Relaxed surfaces of CsSnBi (P-4m2)

Miller indices refer to the conventional cell with roughly a = 7.2 Å, c = 10.2 Å. A slab's termination, or an adsorbate's site, needn't be the most stable one. Unless it was free, the lattice is the bulk crystal's, which may come from another functional.

A (101) slab (8 Bi, 8 Cs and 8 Sn atoms), relaxed in r2SCAN with the first 6 atoms held:
24
Lattice="7.1994 0 0 0 12.4521 0 0 0 27.0664" pbc="T T F"
Cs 0 4.148 13.002
Cs 3.6 10.35 12.985
Bi 3.6 2.082 14.099
Sn 0 8.238 14.064
Cs 3.6 6.208 14.462
Cs 0 12.434 14.462
Sn 0 12.43 8.319
Bi 3.6 6.237 8.425
Cs 0 4.179 8.616
Cs 3.6 10.352 8.569
Bi 1.514 0.862 10.745
Bi 5.685 0.862 10.745
Sn 0 10.678 10.703
Bi 3.6 4.441 10.824
Sn 2.098 7.085 10.865
Sn 5.102 7.085 10.865
Bi 3.6 0.335 16.567
Sn 2.118 2.954 16.582
Sn 5.082 2.954 16.582
Sn 0 6.533 16.564
Bi 1.511 9.144 16.561
Bi 5.688 9.144 16.561
Cs 0 0.082 18.46
Cs 3.6 6.17 18.577

A (112) slab (12 Bi, 12 Cs and 12 Sn atoms), relaxed in r2SCAN:
36
Lattice="10.1815 0 0 0 14.3835 0 0 0 26.6455" pbc="T T F"
Bi 8.453 7.149 8.189
Sn 8.957 14.336 8.326
Cs 9.931 10.672 9.599
Sn 6.778 12.88 9.645
Bi 6.813 1.484 9.708
Cs 10.032 3.648 9.676
Bi 6.49 5.605 9.835
Sn 6.412 8.632 9.77
Cs 2.82 14.316 9.818
Cs 2.541 7.182 9.86
Sn 8.616 7.225 11.215
Bi 8.828 14.323 11.357
Bi 3.599 3.582 11.842
Sn 3.54 10.751 11.805
Bi 1.415 2.083 13.316
Sn 1.433 5.098 13.333
Cs 5.095 7.176 13.323
Sn 1.433 9.255 13.312
Cs 7.619 10.736 13.284
Bi 1.415 12.27 13.329
Cs 5.241 14.368 13.323
Cs 7.619 3.617 13.362
Sn 3.54 3.602 14.84
Bi 3.599 10.771 14.804
Bi 8.828 0.03 15.288
Sn 8.616 7.128 15.43
Cs 2.82 0.037 16.828
Cs 2.541 7.171 16.785
Bi 6.49 8.748 16.811
Sn 6.412 5.721 16.876
Bi 6.813 12.869 16.937
Sn 6.778 1.473 17.001
Cs 9.931 3.681 17.047
Cs 10.032 10.705 16.97
Sn 8.957 0.017 18.32
Bi 8.453 7.203 18.457

A (101) slab (8 Bi, 8 Cs and 8 Sn atoms), relaxed in r2SCAN with the first 6 atoms held:
24
Lattice="7.1994 0 0 0 12.4521 0 0 0 28.1455" pbc="T T F"
Cs 0 4.148 14.081
Cs 3.6 10.35 14.064
Sn 0 8.238 15.143
Bi 3.6 2.082 15.178
Cs 3.6 6.208 15.541
Cs 0 12.434 15.541
Cs 3.6 2.151 8.435
Sn 0 0.138 9.089
Bi 3.6 6.112 9.288
Cs 3.6 10.121 9.589
Cs 0 4.378 9.834
Sn 0 10.66 11.348
Bi 1.511 0.82 11.615
Bi 5.688 0.82 11.615
Sn 2.1 7.091 11.732
Sn 5.099 7.091 11.732
Bi 3.6 4.467 11.82
Bi 3.6 0.295 17.584
Sn 0 6.522 17.604
Bi 1.514 9.111 17.583
Bi 5.686 9.111 17.583
Sn 2.135 2.955 17.669
Sn 5.065 2.955 17.669
Cs 0 0.026 19.624

A (110) slab (12 Bi, 12 Cs and 12 Sn atoms), relaxed in r2SCAN with the first 14 atoms held:
36
Lattice="10.1598 0 0 0 10.1815 0 0 0 31.6522" pbc="T T F"
Cs 5.08 0 13.281
Cs 0 5.091 13.281
Sn 1.426 1.486 14.767
Bi 3.577 3.613 14.758
Bi 6.583 6.568 14.758
Sn 8.734 8.696 14.767
Cs 7.635 2.545 15.826
Cs 2.525 7.636 15.826
Bi 3.577 1.478 16.894
Sn 1.426 3.605 16.886
Sn 8.734 6.577 16.886
Bi 6.583 8.704 16.894
Cs 0 0 18.371
Cs 5.08 5.091 18.371
Cs 0 0 8.336
Bi 6.643 1.433 9.701
Sn 8.775 3.544 9.681
Sn 1.385 6.638 9.681
Bi 3.517 8.749 9.701
Cs 2.753 2.739 10.721
Cs 7.407 7.442 10.721
Sn 8.831 1.409 11.809
Bi 6.69 3.54 11.836
Bi 3.47 6.642 11.836
Sn 1.329 8.773 11.809
Bi 6.426 1.344 19.784
Bi 3.734 8.838 19.784
Sn 8.618 3.414 19.919
Sn 1.542 6.768 19.919
Cs 2.293 2.846 20.902
Cs 7.866 7.335 20.902
Sn 8.533 1.276 21.963
Bi 6.446 3.44 21.966
Bi 3.714 6.741 21.966
Sn 1.627 8.906 21.963
Cs 5.08 0 23.445

A (001) slab (16 Bi, 16 Cs and 16 Sn atoms), relaxed in r2SCAN with the first 26 atoms held:
48
Lattice="7.1994 0 0 0 14.3988 0 0 0 36.6997" pbc="T T F"
Cs 3.6 3.6 13.27
Cs 3.6 10.799 13.27
Sn 0 2.101 14.696
Sn 0 5.098 14.696
Sn 0 9.301 14.696
Sn 0 12.297 14.696
Cs 3.6 0 15.795
Cs 3.6 7.199 15.795
Bi 1.51 3.6 16.847
Bi 5.689 3.6 16.847
Bi 1.51 10.799 16.847
Bi 5.689 10.799 16.847
Cs 0 0 18.35
Cs 0 7.199 18.35
Bi 3.6 1.51 19.853
Bi 3.6 5.689 19.853
Bi 3.6 8.709 19.853
Bi 3.6 12.889 19.853
Cs 0 3.6 20.905
Cs 0 10.799 20.905
Sn 2.101 0 22.004
Sn 5.098 0 22.004
Sn 2.101 7.199 22.004
Sn 5.098 7.199 22.004
Cs 3.6 3.6 23.43
Cs 3.6 10.799 23.43
Cs 0 0 8.416
Bi 3.6 1.518 9.622
Bi 3.6 12.881 9.622
Bi 3.6 5.71 9.81
Bi 3.6 8.688 9.81
Cs 0 3.998 10.724
Cs 0 10.4 10.724
Sn 2.113 0 11.778
Sn 5.087 0 11.778
Sn 2.117 7.199 11.97
Sn 5.083 7.199 11.97
Sn 0 5.112 24.819
Sn 0 9.287 24.819
Sn 0 2.128 24.904
Sn 0 12.271 24.904
Cs 3.6 7.199 25.726
Cs 3.6 0 26.197
Bi 1.505 3.661 27.009
Bi 5.694 3.661 27.009
Bi 1.505 10.737 27.009
Bi 5.694 10.737 27.009
Cs 0 7.199 28.252

A (100) slab (8 Bi, 8 Cs and 8 Sn atoms), relaxed in r2SCAN with the first 10 atoms held:
24
Lattice="7.1994 0 0 0 10.1598 0 0 0 30.1875" pbc="T T F"
Cs 3.6 2.525 13.288
Cs 0 5.08 13.288
Sn 2.101 8.734 13.288
Sn 5.098 8.734 13.288
Bi 3.6 6.583 14.798
Sn 0 1.426 15.389
Cs 3.6 0 16.888
Bi 1.51 3.577 16.888
Bi 5.689 3.577 16.888
Cs 0 7.635 16.888
Sn 0 1.4 8.273
Cs 3.6 0.161 9.61
Bi 1.506 3.539 9.689
Bi 5.693 3.539 9.689
Cs 0 7.53 9.886
Sn 0 1.457 11.282
Bi 3.6 6.58 11.779
Sn 0 1.449 18.414
Bi 3.6 6.473 18.793
Sn 2.114 8.619 20.322
Sn 5.086 8.619 20.322
Cs 3.6 2.341 20.469
Cs 0 5.287 20.479
Bi 3.6 6.523 21.824

A (110) slab (24 Bi, 24 Cs and 24 Sn atoms), relaxed in r2SCAN:
72
Lattice="10.1815 0 0 0 20.3197 0 0 0 31.6522" pbc="T T F"
Cs 9.954 15.244 8.233
Cs 5.157 10.114 8.324
Bi 3.701 6.631 9.649
Sn 8.709 11.678 9.632
Sn 1.131 18.661 9.624
Bi 6.843 3.652 9.658
Sn 1.633 8.795 9.721
Bi 6.49 13.748 9.727
Bi 3.278 16.537 9.685
Sn 8.865 1.493 9.754
Cs 2.675 2.48 10.45
Cs 7.938 7.449 10.722
Cs 7.165 18.085 10.741
Cs 2.577 12.664 11.065
Sn 3.266 18.794 11.654
Sn 6.686 1.57 11.796
Bi 1.634 6.648 11.816
Sn 3.796 8.752 11.812
Sn 6.622 11.509 11.77
Bi 8.652 13.749 11.821
Bi 8.89 3.63 11.886
Bi 1.184 16.614 11.868
Cs 5.213 5.081 13.214
Cs 10.109 0.001 13.258
Cs 0.071 10.153 13.331
Cs 4.97 15.28 13.326
Bi 1.532 3.604 14.629
Sn 3.598 1.393 14.652
Bi 8.58 16.753 14.748
Sn 6.439 18.896 14.746
Bi 8.827 6.584 14.766
Sn 6.716 8.746 14.793
Sn 3.604 11.646 14.88
Bi 1.41 13.727 14.894
Cs 7.667 2.535 15.792
Cs 2.698 7.645 15.83
Cs 2.393 17.805 15.822
Cs 7.605 12.694 15.861
Sn 1.487 1.486 16.772
Bi 3.681 3.567 16.758
Bi 6.693 6.593 16.904
Sn 8.833 8.736 16.906
Bi 6.445 16.744 16.886
Sn 8.557 18.905 16.859
Sn 1.492 11.553 17
Bi 3.559 13.764 17.023
Cs 0.121 5.12 18.326
Cs 5.019 20.313 18.321
Cs 5.163 10.161 18.395
Cs 10.06 15.241 18.438
Bi 6.62 3.589 19.831
Bi 3.907 6.454 19.784
Bi 6.383 13.79 19.767
Bi 3.457 16.808 19.836
Sn 1.294 18.911 19.84
Sn 8.65 1.349 19.882
Sn 8.586 11.73 19.857
Sn 1.825 8.634 19.998
Cs 2.514 2.504 20.587
Cs 8.107 7.925 20.911
Cs 7.334 17.609 20.931
Cs 2.415 12.64 21.203
Bi 8.782 3.588 21.925
Sn 6.407 11.653 21.898
Sn 3.458 18.955 21.931
Sn 6.563 1.518 22.02
Bi 1.812 6.377 21.967
Sn 3.96 8.501 22.028
Bi 8.429 13.812 21.994
Bi 1.39 16.791 22.003
Cs 10.115 20.274 23.328
Cs 5.318 5.084 23.419
